Relaxed crystal structures

Sr5Cr2N6 (C2/c), relaxed in r2SCAN:
{"group": "C2/c", "cell": {"a": 10.252, "b": 6.514, "c": 13.527, "beta": 101.35}, "sites": [["Sr", "4e", 0, 0.1128, 0.25], ["Sr", "8f", 0.0684, 0.2348, 0.9969], ["Sr", "8f", 0.1583, 0.4159, 0.7161], ["Cr", "8f", 0.2246, 0.3628, 0.4277], ["N", "8f", 0.0636, 0.4477, 0.3724], ["N", "8f", 0.1509, 0.0483, 0.6427], ["N", "8f", 0.2234, 0.0668, 0.436]]}

KSr2Ti3ON5 (P4/nmm), relaxed in r2SCAN:
{"group": "P4/nmm", "origin": 2, "cell": {"a": 3.871, "c": 23.392}, "sites": [["K", "2c", 0.25, 0.25, 0.9494], ["O", "2c", 0.25, 0.25, 0.0666], ["Ti", "2c", 0.25, 0.25, 0.1418], ["N", "4f", 0.75, 0.25, 0.1708], ["Ti", "2c", 0.25, 0.25, 0.8016], ["N", "2c", 0.25, 0.25, 0.7234], ["Sr", "2c", 0.25, 0.25, 0.2819], ["Sr", "2c", 0.25, 0.25, 0.6117], ["N", "2c", 0.25, 0.25, 0.3933], ["Ti", "2c", 0.25, 0.25, 0.4714], ["N", "2b", 0.75, 0.25, 0.5]]}

KSr2Ti2TaN6 (P4/nmm), relaxed in r2SCAN:
{"group": "P4/nmm", "origin": 2, "cell": {"a": 3.909, "c": 24.001}, "sites": [["K", "2c", 0.25, 0.25, 0.9531], ["N", "2c", 0.25, 0.25, 0.0746], ["Ta", "2c", 0.25, 0.25, 0.149], ["N", "4f", 0.75, 0.25, 0.1821], ["Ti", "2c", 0.25, 0.25, 0.7915], ["N", "2c", 0.25, 0.25, 0.7158], ["Sr", "2c", 0.25, 0.25, 0.2884], ["Sr", "2c", 0.25, 0.25, 0.6077], ["N", "2c", 0.25, 0.25, 0.3966], ["Ti", "2c", 0.25, 0.25, 0.4724], ["N", "2b", 0.75, 0.25, 0.5]]}

NaSr2Ti3ON5 (P4/nmm), relaxed in r2SCAN:
{"group": "P4/nmm", "origin": 2, "cell": {"a": 3.847, "c": 22.849}, "sites": [["Na", "2c", 0.25, 0.25, 0.9554], ["O", "2c", 0.25, 0.25, 0.0542], ["Ti", "2c", 0.25, 0.25, 0.1312], ["N", "4f", 0.75, 0.25, 0.1614], ["Ti", "2c", 0.25, 0.25, 0.81], ["N", "2c", 0.25, 0.25, 0.7299], ["Sr", "2c", 0.25, 0.25, 0.2758], ["Sr", "2c", 0.25, 0.25, 0.6151], ["N", "2c", 0.25, 0.25, 0.3904], ["Ti", "2c", 0.25, 0.25, 0.4704], ["N", "2b", 0.75, 0.25, 0.5]]}

KSr2HfTi2ON5 (P4/nmm), relaxed in r2SCAN:
{"group": "P4/nmm", "origin": 2, "cell": {"a": 3.921, "c": 23.919}, "sites": [["K", "2c", 0.25, 0.25, 0.9535], ["O", "2c", 0.25, 0.25, 0.0664], ["Hf", "2c", 0.25, 0.25, 0.1469], ["N", "4f", 0.75, 0.25, 0.1817], ["Ti", "2c", 0.25, 0.25, 0.792], ["N", "2c", 0.25, 0.25, 0.716], ["Sr", "2c", 0.25, 0.25, 0.2881], ["Sr", "2c", 0.25, 0.25, 0.6078], ["N", "2c", 0.25, 0.25, 0.3964], ["Ti", "2c", 0.25, 0.25, 0.4724], ["N", "2b", 0.75, 0.25, 0.5]]}

KSr2Hf2TiON5 (P4/nmm), relaxed in r2SCAN:
{"group": "P4/nmm", "origin": 2, "cell": {"a": 3.972, "c": 24.422}, "sites": [["K", "2c", 0.25, 0.25, 0.9543], ["O", "2c", 0.25, 0.25, 0.0641], ["Hf", "2c", 0.25, 0.25, 0.1426], ["N", "4f", 0.75, 0.25, 0.1757], ["Ti", "2c", 0.25, 0.25, 0.7991], ["N", "2c", 0.25, 0.25, 0.7249], ["Sr", "2c", 0.25, 0.25, 0.2796], ["Sr", "2c", 0.25, 0.25, 0.6214], ["N", "2c", 0.25, 0.25, 0.3859], ["Hf", "2c", 0.25, 0.25, 0.4677], ["N", "2b", 0.75, 0.25, 0.5]]}

KSr4Hf3Ti2ON9 (P4/nmm), relaxed in r2SCAN:
{"group": "P4/nmm", "origin": 2, "cell": {"a": 3.962, "c": 40.393}, "sites": [["K", "2c", 0.25, 0.25, 0.9724], ["O", "2c", 0.25, 0.25, 0.0389], ["Hf", "2c", 0.25, 0.25, 0.0864], ["N", "4f", 0.75, 0.25, 0.1065], ["Ti", "2c", 0.25, 0.25, 0.8782], ["N", "2c", 0.25, 0.25, 0.8333], ["Sr", "2c", 0.25, 0.25, 0.1695], ["Sr", "2c", 0.25, 0.25, 0.7707], ["N", "2c", 0.25, 0.25, 0.2339], ["Hf", "2c", 0.25, 0.25, 0.2834], ["N", "4f", 0.75, 0.25, 0.3034], ["Ti", "2c", 0.25, 0.25, 0.6811], ["N", "2c", 0.25, 0.25, 0.6362], ["Sr", "2c", 0.25, 0.25, 0.3664], ["Sr", "2c", 0.25, 0.25, 0.5736], ["N", "2c", 0.25, 0.25, 0.4309], ["Hf", "2c", 0.25, 0.25, 0.4804], ["N", "2b", 0.75, 0.25, 0.5]]}

KSr2Si3ON5 (P21/c), relaxed in r2SCAN:
{"group": "P2_1/c", "cell": {"a": 18.644, "b": 7.356, "c": 5.423, "beta": 114.29}, "sites": [["Sr", "4e", 0.1094, 0.5747, 0.1809], ["Si", "4e", 0.0342, 0.1409, 0.0709], ["N", "4e", 0.0672, 0.5873, 0.59], ["N", "4e", 0.0692, 0.2219, 0.3935], ["Sr", "4e", 0.2135, 0.4374, 0.8359], ["Si", "4e", 0.2899, 0.8551, 0.9468], ["N", "4e", 0.256, 0.4075, 0.4052], ["N", "4e", 0.2497, 0.7559, 0.6352], ["Si", "4e", 0.3559, 0.1318, 0.0475], ["N", "4e", 0.3898, 0.5835, 0.5917], ["O", "4e", 0.3876, 0.2473, 0.3448], ["K", "4e", 0.4476, 0.5762, 0.1759]]}

NaSr2Si2PN6 (P21/c), relaxed in PBEsol:
{"group": "P2_1/c", "cell": {"a": 17.857, "b": 7.191, "c": 5.361, "beta": 113.37}, "sites": [["Sr", "4e", 0.1144, 0.5698, 0.1719], ["Si", "4e", 0.0383, 0.1408, 0.064], ["N", "4e", 0.068, 0.5962, 0.586], ["N", "4e", 0.0799, 0.2338, 0.3819], ["Sr", "4e", 0.2241, 0.4353, 0.8191], ["Si", "4e", 0.2993, 0.8573, 0.9198], ["N", "4e", 0.2656, 0.4044, 0.4016], ["N", "4e", 0.2573, 0.7611, 0.6068], ["P", "4e", 0.3662, 0.1421, 0.0596], ["N", "4e", 0.4018, 0.5694, 0.5529], ["N", "4e", 0.3932, 0.1955, 0.3911], ["Na", "4e", 0.4547, 0.5876, 0.183]]}

NaSr2Si2PN6 (P21/c), relaxed in r2SCAN:
{"group": "P2_1/c", "cell": {"a": 17.948, "b": 7.221, "c": 5.364, "beta": 113.75}, "sites": [["Sr", "4e", 0.1142, 0.5685, 0.1681], ["Si", "4e", 0.0379, 0.1404, 0.0607], ["N", "4e", 0.0678, 0.5947, 0.5887], ["N", "4e", 0.0782, 0.2385, 0.3744], ["Sr", "4e", 0.2257, 0.4361, 0.8195], ["Si", "4e", 0.3012, 0.8576, 0.9213], ["N", "4e", 0.2669, 0.4063, 0.3993], ["N", "4e", 0.2606, 0.7598, 0.6102], ["P", "4e", 0.3668, 0.142, 0.0587], ["N", "4e", 0.4028, 0.5674, 0.5554], ["N", "4e", 0.393, 0.1969, 0.3895], ["Na", "4e", 0.4554, 0.5868, 0.1827]]}

KSr2Si2PN6 (P21/c), relaxed in r2SCAN:
{"group": "P2_1/c", "cell": {"a": 18.48, "b": 7.319, "c": 5.41, "beta": 114.07}, "sites": [["Sr", "4e", 0.1093, 0.572, 0.1761], ["Si", "4e", 0.0355, 0.1404, 0.068], ["N", "4e", 0.0671, 0.5898, 0.5893], ["N", "4e", 0.0717, 0.2269, 0.3874], ["Sr", "4e", 0.2183, 0.4368, 0.834], ["Si", "4e", 0.2905, 0.8571, 0.9376], ["N", "4e", 0.2567, 0.4078, 0.4037], ["N", "4e", 0.2518, 0.7578, 0.6279], ["P", "4e", 0.3543, 0.1408, 0.0512], ["N", "4e", 0.3889, 0.5683, 0.5774], ["N", "4e", 0.3816, 0.2247, 0.3611], ["K", "4e", 0.4507, 0.5802, 0.1768]]}

KSr2Si2PN6 (P21/c), relaxed in PBEsol:
{"group": "P2_1/c", "cell": {"a": 18.22, "b": 7.396, "c": 5.389, "beta": 113.64}, "sites": [["Sr", "4e", 0.1086, 0.5838, 0.1781], ["Si", "4e", 0.0334, 0.1407, 0.0823], ["N", "4e", 0.07, 0.5824, 0.5871], ["N", "4e", 0.0648, 0.2037, 0.4138], ["Sr", "4e", 0.2179, 0.437, 0.8392], ["Si", "4e", 0.29, 0.8581, 0.9404], ["N", "4e", 0.2543, 0.4093, 0.4124], ["N", "4e", 0.2512, 0.7634, 0.6272], ["P", "4e", 0.3528, 0.1414, 0.0635], ["N", "4e", 0.3896, 0.5643, 0.5801], ["N", "4e", 0.3791, 0.213, 0.3818], ["K", "4e", 0.4507, 0.5875, 0.1773]]}

KNaSr4Si4P2N12 (P21), relaxed in PBEsol:
{"group": "P2_1", "cell": {"a": 18.072, "b": 7.284, "c": 5.38, "beta": 113.26}, "sites": [["Sr", "2a", 0.1122, 0.5703, 0.9286], ["Sr", "2a", 0.8896, 0.4216, 0.5743], ["Si", "2a", 0.0367, 0.137, 0.8217], ["Si", "2a", 0.9638, 0.8555, 0.6795], ["N", "2a", 0.0679, 0.5875, 0.3343], ["N", "2a", 0.9315, 0.4045, 0.1635], ["N", "2a", 0.0748, 0.2177, 0.1456], ["N", "2a", 0.9259, 0.7754, 0.3554], ["Sr", "2a", 0.2197, 0.4276, 0.5778], ["Sr", "2a", 0.7796, 0.5567, 0.9201], ["Si", "2a", 0.2927, 0.8486, 0.6765], ["Si", "2a", 0.7054, 0.1338, 0.8191], ["N", "2a", 0.26, 0.3984, 0.1559], ["N", "2a", 0.742, 0.5843, 0.3418], ["N", "2a", 0.2524, 0.7533, 0.3642], ["N", "2a", 0.7457, 0.2279, 0.1322], ["P", "2a", 0.3573, 0.1328, 0.8086], ["P", "2a", 0.641, 0.8494, 0.6877], ["N", "2a", 0.3955, 0.5587, 0.3217], ["N", "2a", 0.6069, 0.4253, 0.1953], ["N", "2a", 0.3852, 0.1917, 0.1375], ["N", "2a", 0.6164, 0.7855, 0.3664], ["K", "2a", 0.4551, 0.5859, 0.9208], ["Na", "2a", 0.5529, 0.4197, 0.562]]}
